Relaxed structures: C2/m Lu2Si2O7(110) on Fm-3m Ar(111)

4 cells of Lu2Si2O7(110) on 9 of Ar(111), with [001] along [2-31]; the film is strained by +4.5% and −2.6% in the plane and −1.4% along its normal. The learned potential PET-MAD placed the film on the substrate, for up to three pairs of terminations. DFT then relaxed up to 6 Å on each side of the interface, with the rest of the substrate held and the rest of the film rigid, and the same atoms of each slab alone.

The interface (63 Ar, 32 Lu, 112 O and 32 Si atoms), relaxed in r2SCAN+rVV10:
239
Lattice="-1.8302 9.5098 0 -10.981 0 0 0 0 56" pbc="T T F"
Ar -9.185 3.157 7.167
Ar -5.524 3.157 7.167
Ar -1.864 3.157 7.167
Ar -11.015 6.327 7.167
Ar -7.355 6.327 7.167
Ar -3.694 6.327 7.167
Ar -9.185 9.497 7.167
Ar -5.524 9.497 7.167
Ar -1.864 9.497 7.167
Ar -9.193 1.038 10.255
Ar -5.533 1.038 10.255
Ar -1.873 1.038 10.255
Ar -11.024 4.208 10.255
Ar -7.363 4.208 10.255
Ar -3.703 4.208 10.255
Ar -9.193 7.378 10.255
Ar -5.533 7.378 10.255
Ar -1.873 7.378 10.255
Ar -10.981 2.113 13.395
Ar -7.321 2.113 13.395
Ar -3.66 2.113 13.395
Ar -9.151 5.283 13.395
Ar -5.49 5.283 13.395
Ar -1.83 5.283 13.395
Ar -10.981 8.453 13.395
Ar -7.321 8.453 13.395
Ar -3.66 8.453 13.395
Ar -7.321 0 16.384
Ar -3.66 0 16.384
Ar 0 0 16.384
Ar -9.151 3.17 16.384
Ar -5.49 3.17 16.384
Ar -1.83 3.17 16.384
Ar -10.981 6.34 16.384
Ar -7.321 6.34 16.384
Ar -3.66 6.34 16.384
Ar -9.151 1.057 19.372
Ar -5.49 1.057 19.372
Ar -1.83 1.057 19.372
Ar -10.981 4.227 19.372
Ar -7.321 4.227 19.372
Ar -3.66 4.227 19.372
Ar -9.151 7.396 19.372
Ar -5.49 7.396 19.372
Ar -1.83 7.396 19.372
Ar -10.075 2.687 22.569
Ar -6.417 2.696 22.635
Ar -2.748 2.731 22.62
Ar -11.861 5.94 22.632
Ar -8.229 5.881 22.572
Ar -4.578 5.877 22.627
Ar -6.379 9.071 22.626
Ar -2.743 9.062 22.633
Ar -9.997 9.047 23.102
Ar -1.004 3.9 25.625
Ar -8.387 3.846 25.665
Ar -6.577 7.049 25.718
Ar -10.285 0.681 25.83
Ar -4.743 3.796 25.794
Ar -2.912 6.967 25.756
Ar -2.895 0.706 25.891
Ar -10.202 7.066 26.486
Ar -6.696 0.736 26.727
O -6.776 3.2 28.944
O -1.282 3.157 28.947
O -2.185 7.932 28.939
O -7.673 7.905 28.95
O -9.362 0.315 29.215
O -3.884 0.304 29.2
O -10.284 5.043 29.215
O -4.788 5.078 29.209
Lu -7.659 1.431 29.567
Lu -2.182 1.411 29.587
Lu -8.588 6.166 29.586
Lu -3.089 6.186 29.589
Si -11.413 4.138 29.904
Si -5.914 4.166 29.901
Si -12.317 8.909 29.9
Si -6.833 8.899 29.899
O -6.152 0.366 30.628
O -0.658 0.364 30.64
O -7.056 5.136 30.646
O -1.577 5.116 30.637
O -10.705 3.221 31.101
O -5.199 3.236 31.083
O -11.608 7.983 31.088
O -6.114 7.997 31.098
O -2.721 2.15 31.466
O -8.209 2.156 31.462
O -9.126 6.907 31.467
O -3.632 6.912 31.47
Si -9.508 2.874 32.168
Si -4.02 2.877 32.166
Si -10.424 7.631 32.168
Si -4.931 7.635 32.173
Lu -6.605 0.942 32.664
Lu -1.107 0.946 32.671
Lu -7.515 5.698 32.674
Lu -2.025 5.695 32.672
O -9.099 4.242 32.949
O -3.608 4.24 32.951
O -10.014 8.995 32.95
O -4.518 8.998 32.957
O -10.221 1.828 33.196
O -4.738 1.828 33.189
O -11.141 6.584 33.193
O -5.649 6.586 33.196
O -7.757 1.959 34.198
O -2.267 1.959 34.198
O -6.513 4.302 34.166
O -1.022 4.302 34.166
O -8.672 6.714 34.198
O -3.182 6.714 34.198
O -7.428 9.057 34.166
O -1.937 9.057 34.166
Lu -9.241 0.483 34.625
Lu -3.751 0.483 34.625
Lu -10.156 5.238 34.625
Lu -4.666 5.238 34.625
Si -7.326 3.238 35.093
Si -1.835 3.238 35.093
Si -8.241 7.993 35.093
Si -2.751 7.993 35.093
O -8.56 3.998 35.826
O -3.07 3.998 35.826
O -9.476 8.753 35.826
O -3.985 8.753 35.826
O -6.324 2.612 36.223
O -0.833 2.612 36.223
O -7.239 7.367 36.223
O -1.748 7.367 36.223
O -9.573 1.231 36.617
O -4.083 1.231 36.617
O -10.489 5.986 36.617
O -4.998 5.986 36.617
Si -10.807 1.99 37.352
Si -5.317 1.99 37.352
Si -11.722 6.744 37.352
Si -6.232 6.744 37.352
Lu -8.893 4.746 37.818
Lu -3.403 4.746 37.818
Lu -9.809 9.501 37.818
Lu -4.318 9.501 37.818
O -10.381 3.273 38.243
O -4.891 3.273 38.243
O -11.296 8.028 38.243
O -5.806 8.028 38.243
O -6.132 0.927 38.279
O -0.642 0.927 38.279
O -7.047 5.682 38.279
O -1.557 5.682 38.279
O -7.874 3.389 39.332
O -2.384 3.389 39.332
O -8.79 8.144 39.332
O -3.299 8.144 39.332
O -9.119 1.047 39.364
O -3.629 1.047 39.364
O -10.034 5.802 39.364
O -4.544 5.802 39.364
Lu -11.518 4.325 39.791
Lu -6.028 4.325 39.791
Lu -12.433 9.08 39.791
Lu -6.943 9.08 39.791
Si -8.688 2.326 40.259
Si -3.197 2.326 40.259
Si -9.603 7.081 40.259
Si -4.112 7.081 40.259
O -9.922 3.086 40.991
O -4.432 3.086 40.991
O -10.837 7.841 40.991
O -5.347 7.841 40.991
O -7.686 1.7 41.389
O -2.195 1.7 41.389
O -8.601 6.455 41.389
O -3.11 6.455 41.389
O -10.935 0.319 41.782
O -5.445 0.319 41.782
O -11.85 5.073 41.782
O -6.36 5.073 41.782
Si -6.678 1.077 42.518
Si -1.188 1.077 42.518
Si -7.593 5.832 42.518
Si -2.103 5.832 42.518
Lu -10.255 3.834 42.983
Lu -4.765 3.834 42.983
Lu -11.17 8.589 42.983
Lu -5.68 8.589 42.983
O -7.494 0.015 43.444
O -2.004 0.015 43.444
O -6.252 2.361 43.409
O -0.762 2.361 43.409
O -8.409 4.77 43.444
O -2.919 4.77 43.444
O -7.167 7.115 43.409
O -1.677 7.115 43.409
O -9.276 2.466 44.453
O -3.785 2.466 44.453
O -10.191 7.221 44.453
O -4.7 7.221 44.453
O -10.395 0.074 44.685
O -4.904 0.074 44.685
O -11.31 4.829 44.685
O -5.819 4.829 44.685
Lu -7.414 3.375 44.982
Lu -1.924 3.375 44.982
Lu -8.329 8.13 44.982
Lu -2.839 8.13 44.982
Si -9.988 1.427 45.485
Si -4.498 1.427 45.485
Si -10.903 6.182 45.485
Si -5.413 6.182 45.485
O -11.301 2.143 46.164
O -5.81 2.143 46.164
O -12.216 6.898 46.164
O -6.725 6.898 46.164
O -8.831 1.067 46.583
O -3.34 1.067 46.583
O -9.746 5.822 46.583
O -4.255 5.822 46.583
O -7.878 3.946 47.026
O -2.387 3.946 47.026
O -8.793 8.701 47.026
O -3.302 8.701 47.026
Si -8.109 0.154 47.785
Si -2.619 0.154 47.785
Si -9.024 4.909 47.785
Si -3.534 4.909 47.785
Lu -6.345 2.879 48.059
Lu -0.854 2.879 48.059
Lu -7.26 7.634 48.059
Lu -1.77 7.634 48.059
O -10.139 3.986 48.473
O -4.648 3.986 48.473
O -11.054 8.741 48.473
O -5.563 8.741 48.473
O -7.246 1.135 48.727
O -1.755 1.135 48.727
O -8.161 5.89 48.727
O -2.67 5.89 48.727

The strained slab of C2/m Lu2Si2O7(110) alone (32 Lu, 112 O and 32 Si atoms), relaxed in r2SCAN+rVV10:
176
Lattice="-1.8302 9.5098 0 -10.981 0 0 0 0 33.6" pbc="T T F"
O -6.769 3.168 6.937
O -1.279 3.168 6.936
O -7.684 7.923 6.936
O -2.193 7.923 6.937
O -9.367 0.311 7.201
O -3.877 0.311 7.201
O -10.282 5.065 7.201
O -4.792 5.066 7.2
Lu -7.667 1.421 7.582
Lu -2.177 1.421 7.582
Lu -8.583 6.176 7.582
Lu -3.092 6.176 7.582
Si -11.406 4.149 7.888
Si -5.915 4.149 7.889
Si -12.321 8.904 7.889
Si -6.831 8.904 7.888
O -6.148 0.364 8.631
O -0.657 0.363 8.631
O -7.063 5.118 8.631
O -1.572 5.119 8.631
O -10.689 3.228 9.077
O -5.198 3.227 9.076
O -11.604 7.982 9.077
O -6.113 7.983 9.077
O -8.208 2.15 9.463
O -2.718 2.149 9.463
O -9.123 6.904 9.463
O -3.632 6.904 9.463
Si -9.512 2.87 10.16
Si -4.021 2.871 10.16
Si -10.427 7.625 10.16
Si -4.936 7.625 10.16
Lu -6.604 0.933 10.664
Lu -1.114 0.933 10.664
Lu -7.519 5.688 10.664
Lu -2.029 5.688 10.664
O -9.103 4.234 10.945
O -3.612 4.234 10.945
O -10.018 8.989 10.945
O -4.527 8.989 10.945
O -10.229 1.821 11.182
O -4.738 1.821 11.182
O -11.144 6.576 11.182
O -5.653 6.576 11.182
O -7.761 1.951 12.193
O -2.271 1.951 12.193
O -6.517 4.294 12.161
O -1.026 4.294 12.161
O -8.677 6.706 12.193
O -3.186 6.706 12.193
O -7.432 9.049 12.161
O -1.941 9.049 12.161
Lu -9.245 0.475 12.62
Lu -3.755 0.475 12.62
Lu -10.161 5.23 12.62
Lu -4.67 5.23 12.62
Si -7.33 3.231 13.088
Si -1.84 3.231 13.088
Si -8.245 7.986 13.088
Si -2.755 7.986 13.088
O -8.565 3.991 13.82
O -3.074 3.991 13.82
O -9.48 8.746 13.82
O -3.989 8.746 13.82
O -6.328 2.605 14.217
O -0.837 2.605 14.217
O -7.243 7.36 14.217
O -1.752 7.36 14.217
O -9.578 1.223 14.611
O -4.087 1.223 14.611
O -10.493 5.978 14.611
O -5.002 5.978 14.611
Si -10.811 1.982 15.346
Si -5.321 1.982 15.346
Si -11.726 6.737 15.346
Si -6.236 6.737 15.346
Lu -8.898 4.739 15.812
Lu -3.407 4.739 15.812
Lu -9.813 9.493 15.812
Lu -4.322 9.493 15.812
O -10.385 3.265 16.237
O -4.895 3.265 16.237
O -11.3 8.02 16.237
O -5.81 8.02 16.237
O -6.136 0.92 16.273
O -0.646 0.92 16.273
O -7.051 5.675 16.273
O -1.561 5.675 16.273
O -7.879 3.382 17.326
O -2.388 3.382 17.326
O -8.794 8.137 17.326
O -3.303 8.137 17.326
O -9.123 1.039 17.358
O -3.633 1.039 17.358
O -10.038 5.794 17.358
O -4.548 5.794 17.358
Lu -11.522 4.318 17.785
Lu -6.032 4.318 17.785
Lu -12.437 9.073 17.785
Lu -6.947 9.073 17.785
Si -8.692 2.318 18.253
Si -3.201 2.318 18.253
Si -9.607 7.073 18.253
Si -4.116 7.073 18.253
O -9.926 3.079 18.986
O -4.436 3.079 18.986
O -10.841 7.834 18.986
O -5.351 7.834 18.986
O -7.69 1.692 19.383
O -2.199 1.692 19.383
O -8.605 6.447 19.383
O -3.114 6.447 19.383
O -10.939 0.311 19.776
O -5.449 0.311 19.776
O -11.854 5.066 19.776
O -6.364 5.066 19.776
Si -6.683 1.07 20.512
Si -1.192 1.07 20.512
Si -7.598 5.824 20.512
Si -2.107 5.824 20.512
Lu -10.259 3.826 20.977
Lu -4.769 3.826 20.977
Lu -11.174 8.581 20.977
Lu -5.684 8.581 20.977
O -7.498 0.007 21.439
O -2.008 0.007 21.439
O -6.256 2.353 21.403
O -0.766 2.353 21.403
O -8.413 4.762 21.439
O -2.923 4.762 21.439
O -7.171 7.108 21.403
O -1.681 7.108 21.403
O -9.28 2.458 22.447
O -3.789 2.458 22.447
O -10.195 7.213 22.447
O -4.704 7.213 22.447
O -10.399 0.067 22.68
O -4.908 0.067 22.68
O -11.314 4.822 22.68
O -5.823 4.822 22.68
Lu -7.418 3.368 22.976
Lu -1.928 3.368 22.976
Lu -8.333 8.123 22.976
Lu -2.843 8.123 22.976
Si -9.993 1.419 23.479
Si -4.502 1.419 23.479
Si -10.908 6.174 23.479
Si -5.417 6.174 23.479
O -11.305 2.135 24.158
O -5.814 2.135 24.158
O -12.22 6.89 24.158
O -6.729 6.89 24.158
O -8.835 1.059 24.577
O -3.344 1.059 24.577
O -9.75 5.814 24.577
O -4.259 5.814 24.577
O -7.882 3.939 25.02
O -2.391 3.939 25.02
O -8.797 8.694 25.02
O -3.306 8.694 25.02
Si -8.113 0.147 25.78
Si -2.623 0.147 25.78
Si -9.028 4.902 25.78
Si -3.538 4.902 25.78
Lu -6.349 2.871 26.054
Lu -0.859 2.871 26.054
Lu -7.264 7.626 26.054
Lu -1.774 7.626 26.054
O -10.143 3.978 26.467
O -4.652 3.978 26.467
O -11.058 8.733 26.467
O -5.567 8.733 26.467
O -7.25 1.127 26.721
O -1.759 1.127 26.721
O -8.165 5.882 26.721
O -2.674 5.882 26.721
